Relaxed point defects in Hf2P2O9 (Cmce)

Each is one defect in a periodic cell, named by the atoms that it adds and removes. Nearby atoms may have rearranged, and its site needn't be the most stable one. Unless it was free, the lattice is the bulk crystal's, which may come from another functional.

One O vacancy (Hf16O71P16, charge +2), loosely relaxed in r2SCAN:
103
Lattice="6.6103 -8.6609 0 -6.6103 -8.6609 0 0 0 -11.8644" pbc="T T T"
Hf -3.308 -11.212 -11.098
Hf 3.309 -11.213 -11.098
Hf 0 -6.91 -11.084
Hf -0.001 -15.183 -10.977
O -4.567 -7.084 -10.896
O 4.566 -7.082 -10.896
O -2.203 -7.009 -10.872
O 2.202 -7.01 -10.873
O -1.146 -2.709 -10.916
O 1.145 -2.704 -10.915
O -1.169 -11.268 -10.844
O 1.169 -11.266 -10.844
O -3.352 -9.228 -10.409
O 3.355 -9.228 -10.409
O 0.004 -4.906 -10.427
O 0.001 -13.421 -10.32
P 0 -11.898 -10.068
P -3.354 -7.753 -10.124
P 3.354 -7.753 -10.124
P 0 -3.435 -10.121
O -0.001 -16.089 -9.177
O -3.303 -11.789 -9.154
O 3.301 -11.789 -9.154
O -0.001 -7.507 -9.171
O -3.368 -7.449 -8.658
O 3.366 -7.449 -8.658
O 0.001 -3.128 -8.662
O 0 -11.688 -8.603
P -0.001 -16.399 -7.679
P -3.302 -12.071 -7.667
P 3.301 -12.071 -7.667
P -0.001 -7.76 -7.683
O -0.001 -9.224 -7.369
O -3.311 -4.888 -7.397
O 3.31 -4.889 -7.397
O 0 -0.557 -7.442
O -1.168 -7.01 -6.969
O 1.167 -7.01 -6.97
O -1.161 -15.673 -6.941
O 1.16 -15.672 -6.942
O -4.472 -11.339 -6.938
O -2.14 -11.341 -6.922
O 2.14 -11.341 -6.922
O 4.472 -11.338 -6.939
Hf -3.309 -6.88 -6.673
Hf 3.308 -6.881 -6.673
Hf 0 -2.545 -6.67
Hf 0 -11.194 -6.606
O -0.001 -13 -5.934
O -3.304 -8.66 -5.934
O 3.303 -8.66 -5.933
O -0.001 -4.319 -5.934
Hf -0.001 -6.125 -5.263
Hf -0.001 -14.774 -5.198
Hf -3.309 -10.44 -5.196
Hf 3.309 -10.44 -5.196
O -1.167 -10.309 -4.898
O 1.166 -10.31 -4.898
O -4.472 -5.981 -4.929
O -2.141 -5.979 -4.945
O 2.14 -5.978 -4.945
O 4.47 -5.982 -4.929
O -1.16 -1.648 -4.925
O 1.16 -1.647 -4.926
O -3.311 -12.431 -4.47
O 3.311 -12.431 -4.47
O 0 -8.096 -4.498
O -0.001 -16.763 -4.424
P 0 -9.56 -4.184
P -3.302 -5.249 -4.2
P 3.301 -5.248 -4.2
P 0 -0.921 -4.187
O -0.001 -5.633 -3.265
O -0.001 -14.189 -3.207
O -3.366 -9.871 -3.211
O 3.366 -9.872 -3.211
O 0 -9.813 -2.696
O -3.302 -5.532 -2.713
O 3.301 -5.531 -2.713
O 0.001 -1.231 -2.69
P 0 -5.423 -1.8
P 0 -13.884 -1.748
P -3.353 -9.567 -1.745
P 3.354 -9.567 -1.744
O -3.351 -8.092 -1.459
O 3.354 -8.092 -1.459
O 0.001 -3.899 -1.548
O 0.003 -12.414 -1.439
O -1.146 -14.612 -0.953
O 1.144 -14.617 -0.954
O -2.203 -10.312 -0.996
O 2.203 -10.311 -0.995
O -4.565 -10.238 -0.973
O 4.567 -10.238 -0.973
O -1.169 -6.052 -1.023
O 1.168 -6.054 -1.024
Hf 0 -2.137 -0.888
Hf 0 -10.41 -0.783
Hf -3.31 -6.109 -0.768
Hf 3.308 -6.109 -0.768
O 3.303 -12.991 -0.002
O -0.001 -8.66 -0.002
O 3.303 -4.33 -0.001

One Hf vacancy (Hf15O72P16, charge -4), loosely relaxed in r2SCAN:
103
Lattice="6.6103 -8.6609 0 -6.6103 -8.6609 0 0 0 -11.8644" pbc="T T T"
O -3.284 -4.309 -11.857
O 3.28 -4.309 -11.857
Hf -0.001 -6.879 -11.163
Hf -3.296 -11.193 -11.136
Hf 3.294 -11.193 -11.136
O -1.163 -11.275 -10.853
O 1.162 -11.274 -10.853
O -4.386 -7.006 -10.918
O 4.384 -7.004 -10.917
O -2.062 -7.027 -10.798
O 2.061 -7.029 -10.799
O -1.181 -2.664 -10.795
O 1.179 -2.663 -10.794
O -3.253 -9.225 -10.382
O 3.255 -9.224 -10.382
O 0 -4.876 -10.383
O 0 -13.499 -10.298
P 0 -12.061 -10.1
P -3.303 -7.724 -10.145
P 3.302 -7.724 -10.144
P -0.001 -3.398 -10.109
O -0.001 -7.504 -9.153
O -0.007 -16.252 -9.114
O -3.289 -11.796 -9.146
O 3.288 -11.796 -9.146
O -0.001 -11.599 -8.637
O -3.314 -7.474 -8.635
O 3.312 -7.473 -8.634
O -0.001 -3.152 -8.609
P -0.002 -16.44 -7.682
P -3.301 -12.074 -7.676
P 3.3 -12.073 -7.676
P -0.001 -7.732 -7.678
O -3.311 -4.887 -7.381
O 3.31 -4.888 -7.381
O -0.002 -9.194 -7.319
O 0.002 -0.585 -7.222
O -1.167 -6.992 -6.952
O 1.164 -6.992 -6.952
O -1.164 -15.713 -6.859
O 1.162 -15.71 -6.864
O -4.469 -11.348 -6.936
O -2.147 -11.342 -6.922
O 2.146 -11.342 -6.922
O 4.467 -11.347 -6.937
Hf -0.001 -11.212 -6.689
Hf -3.342 -6.895 -6.703
Hf 3.34 -6.895 -6.703
Hf -0.001 -2.538 -6.672
O -0.002 -13.017 -6.022
O -3.273 -8.674 -5.928
O 3.269 -8.675 -5.928
O -0.002 -4.319 -5.88
Hf -0.001 -14.772 -5.181
Hf -3.313 -10.452 -5.179
Hf 3.311 -10.452 -5.179
Hf -0.001 -6.118 -5.19
O -2.136 -5.984 -4.978
O 2.134 -5.982 -4.979
O -1.167 -10.342 -4.909
O 1.165 -10.343 -4.909
O -4.456 -5.988 -4.914
O 4.454 -5.989 -4.912
O -1.171 -1.645 -4.928
O 1.169 -1.648 -4.927
O -3.315 -12.445 -4.511
O 3.315 -12.446 -4.511
O 0 -8.135 -4.523
O 0.002 -16.765 -4.435
P -0.001 -9.601 -4.183
P -3.277 -5.264 -4.19
P 3.275 -5.263 -4.189
P -0.001 -0.928 -4.171
O 0 -14.037 -3.326
O -3.304 -9.882 -3.229
O 3.301 -9.882 -3.229
O -0.001 -5.648 -3.224
O -0.001 -9.834 -2.705
O -3.186 -5.523 -2.729
O 3.182 -5.523 -2.728
O -0.001 -1.259 -2.727
P 0 -13.887 -1.786
P -3.285 -9.581 -1.743
P 3.284 -9.581 -1.743
P 0 -5.294 -1.738
O 0.001 -12.389 -1.472
O -3.237 -8.103 -1.506
O 3.24 -8.103 -1.507
O 0.001 -3.824 -1.521
O -1.259 -14.536 -1.256
O 1.256 -14.539 -1.255
O -4.427 -10.312 -0.996
O -2.117 -10.324 -1.03
O 2.115 -10.321 -1.028
O 4.425 -10.314 -0.997
O -1.17 -6.02 -0.992
O 1.168 -6.022 -0.992
Hf -0.001 -10.472 -0.706
Hf -3.435 -6.123 -0.686
Hf 3.433 -6.123 -0.686
Hf -0.001 -1.645 -0.667
O -0.002 -17.292 -0.139
O -0.002 -8.665 -0.022

One Hf vacancy (Hf15O72P16, charge -3, atomic moments summing to 0.8 μB), loosely relaxed in r2SCAN:
103
Lattice="6.6103 -8.6609 0 -6.6103 -8.6609 0 0 0 -11.8644" pbc="T T T"
Hf -0.001 -6.892 -11.151
Hf -3.273 -11.189 -11.111
Hf 3.272 -11.189 -11.111
O -4.4 -7.053 -10.959
O 4.398 -7.051 -10.958
O -1.16 -11.282 -10.856
O 1.159 -11.281 -10.856
O -1.166 -2.688 -10.853
O 1.164 -2.685 -10.853
O -2.073 -7.011 -10.805
O 2.072 -7.013 -10.806
O -3.238 -9.228 -10.376
O 3.239 -9.228 -10.376
O 0.001 -4.887 -10.369
O 0 -13.507 -10.291
P -3.306 -7.725 -10.152
P 3.305 -7.725 -10.152
P 0 -12.069 -10.094
P -0.001 -3.41 -10.111
O -0.001 -7.519 -9.161
O -0.002 -16.28 -9.117
O -3.307 -11.796 -9.143
O 3.305 -11.796 -9.143
O -0.001 -11.595 -8.638
O -3.332 -7.458 -8.649
O 3.329 -7.458 -8.648
O -0.001 -3.114 -8.63
P -0.001 -16.445 -7.68
P -3.305 -12.074 -7.668
P 3.303 -12.074 -7.668
P -0.001 -7.738 -7.681
O -3.31 -4.887 -7.38
O 3.308 -4.887 -7.379
O -0.001 -9.197 -7.315
O 0 -0.584 -7.202
O -1.167 -6.993 -6.96
O 1.165 -6.994 -6.96
O -1.162 -15.711 -6.863
O 1.16 -15.71 -6.864
O -4.471 -11.346 -6.931
O -2.149 -11.339 -6.924
O 2.147 -11.339 -6.923
O 4.47 -11.345 -6.931
Hf -0.001 -11.208 -6.686
Hf -3.345 -6.896 -6.704
Hf 3.343 -6.896 -6.704
Hf -0.001 -2.535 -6.668
O -0.001 -13.015 -6.021
O -3.278 -8.675 -5.927
O 3.275 -8.675 -5.927
O -0.002 -4.326 -5.901
Hf -0.001 -14.768 -5.186
Hf -3.308 -10.451 -5.178
Hf 3.307 -10.451 -5.178
Hf -0.001 -6.12 -5.208
O -2.132 -5.983 -4.978
O 2.13 -5.982 -4.979
O -1.17 -10.333 -4.899
O 1.168 -10.334 -4.899
O -4.455 -5.99 -4.913
O 4.453 -5.991 -4.913
O -1.169 -1.659 -4.909
O 1.168 -1.661 -4.909
O -3.315 -12.445 -4.514
O 3.316 -12.445 -4.513
O 0 -8.124 -4.501
O 0.001 -16.773 -4.402
P -0.001 -9.593 -4.175
P -3.276 -5.263 -4.194
P 3.274 -5.263 -4.194
P 0 -0.935 -4.169
O -0.001 -14.027 -3.329
O -3.344 -9.897 -3.211
O 3.342 -9.898 -3.211
O -0.001 -5.589 -3.227
O 0 -9.834 -2.696
O -3.181 -5.516 -2.729
O 3.178 -5.515 -2.729
O -0.001 -1.275 -2.708
P -0.001 -13.888 -1.793
P -3.298 -9.559 -1.74
P 3.297 -9.559 -1.74
P -0.001 -5.301 -1.74
O 0.001 -12.395 -1.461
O -3.213 -8.084 -1.52
O 3.215 -8.084 -1.52
O 0 -3.808 -1.496
O -1.254 -14.551 -1.26
O 1.251 -14.554 -1.259
O -2.157 -10.334 -1.019
O 2.156 -10.332 -1.019
O -4.49 -10.216 -0.962
O 4.488 -10.218 -0.962
O -1.171 -5.993 -0.99
O 1.169 -5.994 -0.991
Hf -0.001 -10.476 -0.714
Hf -3.436 -6.109 -0.699
Hf 3.434 -6.109 -0.698
Hf 0 -1.838 -0.74
O 6.604 -8.666 -0.054
O -0.002 -8.665 -0.034
O -3.277 -4.293 -0.006
O 3.274 -4.292 -0.005

One P vacancy (Hf16O72P15, charge -5), loosely relaxed in r2SCAN:
103
Lattice="6.6103 -8.6609 0 -6.6103 -8.6609 0 0 0 -11.8644" pbc="T T T"
O 0 -8.715 -11.772
O -3.294 -4.335 -11.832
O 3.292 -4.335 -11.831
O -0.001 -0.009 -11.836
Hf 0.001 -15.335 -11.522
Hf 0 -6.952 -11.201
Hf -3.266 -11.23 -11.136
Hf 3.266 -11.231 -11.137
O -1.164 -2.664 -10.854
O 1.165 -2.663 -10.853
O -2.1 -7.047 -10.845
O 2.101 -7.047 -10.846
O -1.209 -11.287 -10.711
O 1.21 -11.286 -10.707
O -4.42 -6.972 -10.72
O 4.421 -6.973 -10.721
O -3.309 -9.23 -10.409
O 3.31 -9.23 -10.408
O 0.001 -4.873 -10.379
O 0 -13.551 -10.311
P 0 -12.062 -10.123
P -3.266 -7.749 -10.1
P 3.267 -7.75 -10.1
P 0 -3.404 -10.123
O 0 -16.191 -9.254
O -3.383 -11.799 -9.145
O 3.384 -11.801 -9.145
O 0 -7.394 -9.143
O -0.003 -11.77 -8.625
O -3.153 -7.55 -8.599
O 3.155 -7.549 -8.6
O -0.001 -3.097 -8.637
P 0 -16.371 -7.783
P -3.333 -12.067 -7.675
P 3.333 -12.067 -7.676
P 0 -7.703 -7.683
O 0 -9.181 -7.402
O -3.276 -4.881 -7.384
O 3.275 -4.881 -7.384
O -0.001 -0.543 -7.377
O -1.22 -15.711 -7.073
O 1.22 -15.712 -7.074
O -2.171 -11.322 -6.956
O 2.171 -11.322 -6.958
O -4.485 -11.33 -6.919
O 4.484 -11.33 -6.918
O -1.159 -6.982 -6.917
O 1.16 -6.982 -6.917
Hf 0 -11.236 -6.715
Hf -3.36 -6.89 -6.692
Hf 3.36 -6.89 -6.692
Hf 0 -2.476 -6.682
O 0 -13.003 -6.124
O -3.289 -8.659 -5.898
O 3.289 -8.659 -5.898
O 0 -4.281 -5.93
Hf -3.302 -10.447 -5.187
Hf 3.301 -10.448 -5.188
Hf 0 -6.079 -5.211
O -1.17 -10.301 -4.966
O 1.169 -10.301 -4.966
Hf 0 -14.59 -4.904
O -4.429 -6 -4.943
O -2.119 -5.961 -4.949
O 2.119 -5.961 -4.949
O 4.428 -6 -4.944
O -1.163 -1.604 -4.925
O 1.162 -1.604 -4.925
O -3.316 -12.436 -4.521
O 3.316 -12.436 -4.521
O 0 -8.1 -4.513
O 0 -16.72 -4.411
P 0 -9.58 -4.228
P -3.287 -5.253 -4.19
P 3.287 -5.253 -4.19
P -0.001 -0.872 -4.166
O -0.002 -13.645 -3.427
O -3.314 -9.9 -3.228
O 3.312 -9.901 -3.227
O 0 -5.512 -3.239
O 0 -9.864 -2.765
O -3.221 -5.499 -2.724
O 3.221 -5.499 -2.723
O -0.001 -1.22 -2.705
P -3.275 -9.607 -1.742
P 3.276 -9.607 -1.742
P 0.001 -5.258 -1.737
O -3.149 -8.141 -1.491
O 3.155 -8.14 -1.493
O 0.002 -3.773 -1.464
O 1.327 -14.984 -1.05
O -1.326 -14.977 -1.048
O -2.16 -10.406 -1.028
O 2.16 -10.401 -1.026
O -4.473 -10.275 -1.004
O 4.473 -10.278 -1.005
O -1.161 -5.99 -1.024
O 1.161 -5.992 -1.024
O 0.007 -12.416 -0.919
Hf 0 -10.637 -0.831
Hf -3.435 -6.15 -0.731
Hf 3.435 -6.15 -0.73
Hf 0 -1.73 -0.694

One P vacancy (Hf16O72P15, charge -4, atomic moments summing to 1.1 μB), loosely relaxed in r2SCAN:
103
Lattice="6.6103 -8.6609 0 -6.6103 -8.6609 0 0 0 -11.8644" pbc="T T T"
O -3.267 -4.356 -11.817
O 3.264 -4.357 -11.817
O 0 -0.067 -11.839
Hf 0 -15.436 -11.42
Hf 0 -6.966 -11.214
Hf -3.297 -11.248 -11.146
Hf 3.297 -11.249 -11.146
O -1.17 -11.4 -10.875
O 1.17 -11.399 -10.874
O -2.089 -7.073 -10.83
O 2.089 -7.073 -10.83
O -1.164 -2.693 -10.847
O 1.164 -2.692 -10.846
O -4.417 -7.06 -10.724
O 4.418 -7.061 -10.725
O -3.247 -9.274 -10.374
O 3.247 -9.275 -10.373
O 0.001 -4.905 -10.373
O 0.001 -13.58 -10.328
P 0 -12.1 -10.127
P -3.244 -7.79 -10.081
P 3.244 -7.79 -10.081
P 0 -3.434 -10.117
O 0 -16.151 -9.218
O 0 -7.472 -9.161
O -3.311 -11.796 -9.147
O 3.311 -11.797 -9.147
O 0 -11.721 -8.663
O -3.167 -7.559 -8.584
O 3.168 -7.559 -8.584
O 0 -3.122 -8.633
P 0 -16.352 -7.745
P -3.313 -12.056 -7.672
P 3.312 -12.056 -7.672
P 0 -7.699 -7.683
O -3.289 -4.868 -7.375
O 3.288 -4.868 -7.375
O -0.001 -0.529 -7.38
O -0.001 -9.173 -7.349
O -1.211 -15.688 -7.025
O 1.212 -15.689 -7.026
O -4.472 -11.31 -6.936
O -2.152 -11.318 -6.937
O 2.152 -11.317 -6.937
O 4.472 -11.311 -6.936
O -1.16 -6.953 -6.944
O 1.16 -6.953 -6.944
Hf 0 -11.206 -6.687
Hf -3.356 -6.879 -6.682
Hf 3.356 -6.878 -6.682
Hf 0 -2.466 -6.691
O 0 -12.981 -6.064
O -3.269 -8.642 -5.881
O 3.269 -8.642 -5.881
O 0 -4.252 -5.911
Hf -3.301 -10.433 -5.18
Hf 3.301 -10.433 -5.18
Hf 0 -6.063 -5.218
Hf 0 -14.558 -4.859
O -1.164 -10.304 -4.915
O 1.164 -10.304 -4.915
O -4.446 -5.969 -4.914
O -2.128 -5.958 -4.949
O 2.128 -5.957 -4.949
O 4.445 -5.969 -4.914
O -1.164 -1.57 -4.938
O 1.163 -1.57 -4.938
O 0 -8.078 -4.593
O -3.331 -12.423 -4.496
O 3.332 -12.423 -4.496
O 0 -16.686 -4.396
P 0 -9.534 -4.205
P -3.281 -5.241 -4.172
P 3.281 -5.241 -4.172
P 0 -0.849 -4.174
O 0 -13.626 -3.324
O -3.322 -9.898 -3.222
O 3.322 -9.899 -3.222
O 0 -5.539 -3.238
O 0 -9.667 -2.719
O -3.229 -5.507 -2.707
O 3.229 -5.507 -2.707
O 0 -1.212 -2.714
O 0.001 -12.246 -1.717
P -3.289 -9.615 -1.739
P 3.29 -9.615 -1.739
P 0 -5.289 -1.737
O -3.217 -8.148 -1.475
O 3.22 -8.148 -1.476
O 0.002 -3.799 -1.469
O -2.158 -10.387 -1.02
O 2.158 -10.386 -1.019
O -4.472 -10.317 -1.004
O 4.472 -10.318 -1.004
O -1.16 -6.014 -1.015
O 1.16 -6.015 -1.016
O -1.289 -14.873 -0.939
O 1.29 -14.877 -0.94
Hf 0 -10.612 -0.837
Hf -3.453 -6.168 -0.713
Hf 3.453 -6.168 -0.713
Hf 0 -1.786 -0.717
O 0 -8.722 -0.032

One interstitial O atom (Hf16O73P16, charge -2), loosely relaxed in r2SCAN:
105
Lattice="6.6103 -8.6609 0 -6.6103 -8.6609 0 0 0 -11.8644" pbc="T T T"
O 3.269 -12.994 -11.823
Hf -0.154 -15.576 -11.092
Hf -3.313 -11.211 -11.131
Hf 3.308 -11.186 -11.105
Hf -0.054 -6.876 -11.145
O -1.169 -11.349 -10.864
O -4.524 -7.037 -10.853
O -2.198 -7 -10.893
O 4.375 -7.015 -10.916
O -1.167 -2.713 -10.888
O 1.16 -2.667 -10.852
O 1.156 -11.335 -10.846
O 2.092 -7.042 -10.836
O 3.571 -9.238 -10.491
O -0.007 -13.557 -10.434
O -3.312 -9.219 -10.409
O 0.024 -4.887 -10.413
P -0.006 -12.087 -10.123
P -3.343 -7.737 -10.112
P -0.002 -3.415 -10.125
P 3.175 -7.847 -9.973
O -3.302 -11.786 -9.162
O 3.312 -11.791 -9.152
O -0.194 -7.41 -9.199
O -0.017 -16.109 -9.123
O 1.87 -8.693 -9.024
O 3.685 -7.258 -8.651
O -0.023 -3.124 -8.65
O -0.022 -11.839 -8.64
O -3.325 -7.46 -8.64
P 0.708 -8.104 -8.187
P 3.287 -12.067 -7.672
P -3.311 -12.043 -7.679
P 0.03 -16.389 -7.64
O 0.057 -9.268 -7.466
O -3.364 -4.872 -7.375
O 3.301 -4.845 -7.365
O -0.003 -0.553 -7.377
O 1.305 -7.092 -7.148
O -4.476 -11.298 -6.961
O 2.131 -11.311 -6.95
O -1.113 -15.664 -6.853
O 1.192 -15.676 -6.913
O 4.459 -11.351 -6.925
O -2.146 -11.31 -6.942
O -1.221 -6.869 -6.772
Hf -0.011 -11.194 -6.681
Hf -3.129 -6.862 -6.654
Hf 3.376 -6.854 -6.683
Hf -0.008 -2.557 -6.668
O 3.337 -8.663 -5.955
O 0.006 -12.979 -5.932
O -3.325 -8.661 -5.881
O 0.037 -4.315 -5.939
Hf -0.075 -6.187 -5.349
Hf 0.03 -14.765 -5.194
Hf -3.317 -10.432 -5.195
Hf 3.295 -10.431 -5.211
O 2.135 -6.017 -4.999
O -1.164 -10.302 -4.934
O 1.159 -10.317 -4.94
O -4.488 -5.964 -4.875
O 4.47 -5.963 -4.909
O -1.173 -1.655 -4.915
O 1.152 -1.652 -4.925
O -2.155 -5.907 -4.771
O -3.361 -12.452 -4.472
O -0.011 -16.766 -4.442
O 3.232 -12.391 -4.445
O 0.041 -8.111 -4.438
P 0.005 -9.585 -4.187
P 3.255 -5.278 -4.19
P -0.006 -0.923 -4.181
P -3.359 -5.205 -4.124
O 0.017 -5.559 -3.252
O -0.018 -14.182 -3.212
O -3.311 -9.88 -3.22
O 3.268 -9.861 -3.242
O -0.002 -9.903 -2.712
O 3.231 -5.572 -2.714
O 0.004 -1.213 -2.704
O -3.423 -5.436 -2.633
P 3.298 -9.596 -1.761
P -0.014 -5.278 -1.787
P -0.033 -13.926 -1.731
P -3.314 -9.581 -1.747
O -3.315 -8.102 -1.481
O 3.3 -8.124 -1.48
O 0.013 -3.795 -1.473
O -0.006 -12.447 -1.432
O 4.464 -10.359 -1.06
O 1.103 -14.681 -0.978
O -1.22 -14.631 -1.017
O -4.478 -10.307 -1.002
O -2.151 -10.313 -1.004
O 2.137 -10.314 -0.995
O -1.206 -5.969 -1.033
O 1.126 -6.015 -0.994
Hf -0.004 -10.45 -0.737
Hf 3.264 -6.161 -0.669
Hf -3.368 -6.105 -0.705
Hf -0.013 -1.806 -0.747
O -0.036 -8.671 -0.024
O 6.575 -8.69 -0.002
O 3.264 -4.323 -0.009

One interstitial O atom (Hf16O73P16, charge -1, atomic moments summing to 0.9 μB), loosely relaxed in r2SCAN:
105
Lattice="6.6103 -8.6609 0 -6.6103 -8.6609 0 0 0 -11.8644" pbc="T T T"
O 3.291 -12.989 -11.862
O -0.031 -8.672 -11.823
Hf -0.128 -15.564 -11.118
Hf -3.312 -11.22 -11.134
Hf 3.305 -11.193 -11.117
Hf -0.06 -6.874 -11.096
O 1.158 -11.353 -10.863
O -1.171 -11.341 -10.858
O -4.528 -7.027 -10.857
O -2.204 -7.003 -10.884
O 4.383 -7.019 -10.907
O -1.165 -2.699 -10.876
O 1.159 -2.675 -10.855
O 2.095 -7.024 -10.807
O 3.536 -9.236 -10.485
O -0.024 -13.558 -10.415
O -3.331 -9.223 -10.415
O 0.006 -4.886 -10.406
P -0.007 -12.083 -10.123
P -3.356 -7.745 -10.13
P -0.003 -3.412 -10.12
P 3.201 -7.83 -9.997
O -3.303 -11.793 -9.159
O 3.303 -11.788 -9.158
O -0.043 -16.115 -9.139
O -0.263 -7.357 -9.086
O 1.789 -8.709 -9.002
O -0.005 -11.813 -8.641
O -3.342 -7.472 -8.648
O 3.661 -7.301 -8.638
O -0.012 -3.129 -8.641
P 0.681 -8.122 -8.153
P -0.008 -16.406 -7.664
P -3.311 -12.057 -7.678
P 3.275 -12.067 -7.68
O -0.017 -9.234 -7.395
O -3.417 -4.877 -7.392
O 3.294 -4.863 -7.364
O -0.01 -0.562 -7.388
O 1.258 -7.101 -7.087
O -4.472 -11.309 -6.952
O -1.125 -15.673 -6.855
O 1.163 -15.683 -6.941
O 4.463 -11.379 -6.931
O -2.144 -11.332 -6.936
O 2.134 -11.297 -6.946
O -1.273 -6.637 -6.833
Hf -0.01 -11.197 -6.677
Hf -3.33 -6.882 -6.7
Hf 3.366 -6.863 -6.677
Hf -0.004 -2.563 -6.665
O 0.02 -12.992 -5.94
O -3.296 -8.663 -5.934
O 3.332 -8.666 -5.946
O 0.071 -4.305 -5.875
Hf 0.049 -6.152 -5.267
Hf 0.012 -14.759 -5.173
Hf -3.305 -10.438 -5.193
Hf 3.3 -10.439 -5.204
O 2.157 -6.006 -4.967
O -1.165 -10.317 -4.919
O 1.163 -10.332 -4.92
O -4.455 -5.985 -4.929
O -2.109 -6.002 -4.878
O 4.483 -5.963 -4.902
O -1.163 -1.638 -4.936
O 1.167 -1.637 -4.933
O -3.336 -12.442 -4.468
O 3.323 -12.442 -4.494
O 0.026 -8.116 -4.499
O 0.013 -16.758 -4.45
P 0.005 -9.585 -4.188
P -3.293 -5.254 -4.186
P 3.29 -5.262 -4.173
P 0.003 -0.917 -4.188
O 0.003 -14.171 -3.215
O -3.308 -9.864 -3.226
O 3.278 -9.877 -3.237
O 0.025 -5.585 -3.234
O -0.004 -9.844 -2.703
O 3.25 -5.555 -2.702
O -3.333 -5.513 -2.703
O -0.001 -1.214 -2.713
P 3.299 -9.593 -1.758
P -0.005 -5.29 -1.762
P -0.026 -13.908 -1.732
P -3.318 -9.581 -1.747
O -3.333 -8.104 -1.469
O 3.299 -8.118 -1.485
O 0.006 -3.806 -1.477
O -0.03 -12.429 -1.446
O -1.204 -14.637 -1.019
O 1.128 -14.642 -0.992
O -4.479 -10.321 -1.012
O -2.15 -10.304 -1.003
O 2.133 -10.304 -0.996
O 4.466 -10.346 -1.049
O -1.19 -5.994 -1.014
O 1.136 -6.023 -0.976
Hf -0.013 -1.805 -0.75
Hf -0.007 -10.437 -0.732
Hf 3.269 -6.154 -0.672
Hf -3.351 -6.104 -0.727
O 6.583 -8.682 -0.009
O 3.277 -4.33 -0.006

One interstitial Hf atom (Hf17O72P16, charge +4), loosely relaxed in r2SCAN:
105
Lattice="6.6103 -8.6609 0 -6.6103 -8.6609 0 0 0 -11.8644" pbc="T T T"
O -6.564 -8.712 -11.855
O -3.3 -4.401 -11.852
O 0.11 -8.904 -11.353
Hf 3.393 -11.32 -11.219
Hf -0.04 -6.743 -11.213
Hf 0.032 -15.633 -11.111
Hf -3.349 -11.244 -11.122
O -1.178 -11.463 -10.947
O 1.145 -11.335 -10.869
O 4.437 -7.237 -10.897
O -4.441 -7.065 -10.897
O -2.093 -7.059 -10.895
O -1.168 -2.7 -10.858
O 1.158 -2.746 -10.882
O 2.105 -6.851 -10.849
O -3.233 -9.255 -10.417
O -0.059 -4.924 -10.404
O 0.034 -13.606 -10.196
P -0.05 -12.143 -10.158
O 2.77 -9.148 -10.185
P -3.276 -7.776 -10.14
P 3.211 -7.613 -10.075
P -0.004 -3.424 -10.114
Hf 0.849 -9.557 -9.623
O -0.014 -16.133 -9.16
O -3.27 -11.799 -9.169
O 3.216 -11.67 -9.19
O 0.164 -7.545 -9.2
O 0.041 -11.415 -8.78
O -3.278 -7.466 -8.673
O 3.286 -7.348 -8.616
O 0.007 -3.174 -8.646
P 0.002 -16.417 -7.681
P -3.274 -12.056 -7.681
P 3.289 -12.042 -7.711
O 0.28 -9.184 -7.579
P 0.084 -7.636 -7.645
O -3.304 -4.865 -7.487
O 3.366 -4.863 -7.368
O 0.004 -0.571 -7.416
O -4.442 -11.326 -6.951
O -2.094 -11.298 -6.971
O 2.104 -11.329 -6.966
O 4.452 -11.311 -6.978
O -1.153 -7.068 -7.008
O -1.153 -15.698 -6.912
O 1.168 -15.689 -6.946
O 1.196 -6.879 -6.949
Hf -3.34 -6.864 -6.709
Hf 0.007 -2.526 -6.696
Hf 3.365 -6.828 -6.596
Hf -0.01 -11.271 -6.524
O -0.009 -13.055 -6.01
O -3.278 -8.629 -5.951
O 3.234 -8.65 -5.965
O -0.012 -4.304 -5.957
Hf 0.019 -14.837 -5.17
Hf -3.326 -10.41 -5.22
Hf 3.333 -10.427 -5.206
Hf 0.005 -6.039 -5.183
O -4.475 -5.962 -4.954
O -2.14 -5.962 -4.984
O -1.164 -1.631 -4.953
O -1.144 -10.269 -4.938
O 1.162 -10.335 -4.9
O 4.496 -5.973 -4.897
O 2.164 -5.919 -4.915
O 1.166 -1.645 -4.947
O 0.058 -8.068 -4.557
O -3.226 -12.391 -4.482
O 3.3 -12.419 -4.501
O 0.013 -16.768 -4.448
P 0.021 -9.522 -4.214
P -3.301 -5.235 -4.225
P 3.337 -5.198 -4.184
P 0.004 -0.931 -4.198
O -0.02 -5.488 -3.253
O -0.01 -14.181 -3.209
O -3.297 -9.865 -3.247
O 3.32 -9.857 -3.223
O 0 -9.732 -2.706
O -3.293 -5.533 -2.741
O 3.322 -5.475 -2.7
O -0.003 -1.231 -2.721
P -3.306 -9.603 -1.775
P 3.28 -9.576 -1.753
P -0.024 -5.247 -1.784
P -0.001 -13.944 -1.734
O -3.326 -8.127 -1.475
O 0.017 -12.443 -1.443
O 3.211 -8.108 -1.438
O -0.05 -3.795 -1.428
O 1.165 -14.643 -0.985
O -4.447 -10.354 -1.022
O -2.103 -10.276 -1.025
O 2.121 -10.343 -1.009
O 4.451 -10.269 -0.963
O -1.174 -6.029 -1.047
O 1.124 -6.011 -1.037
O -1.155 -14.639 -0.948
Hf -0.032 -10.531 -0.882
Hf -3.335 -6.187 -0.821
Hf 3.316 -6.106 -0.798
Hf 0.024 -1.803 -0.793
O 3.302 -4.361 0.001
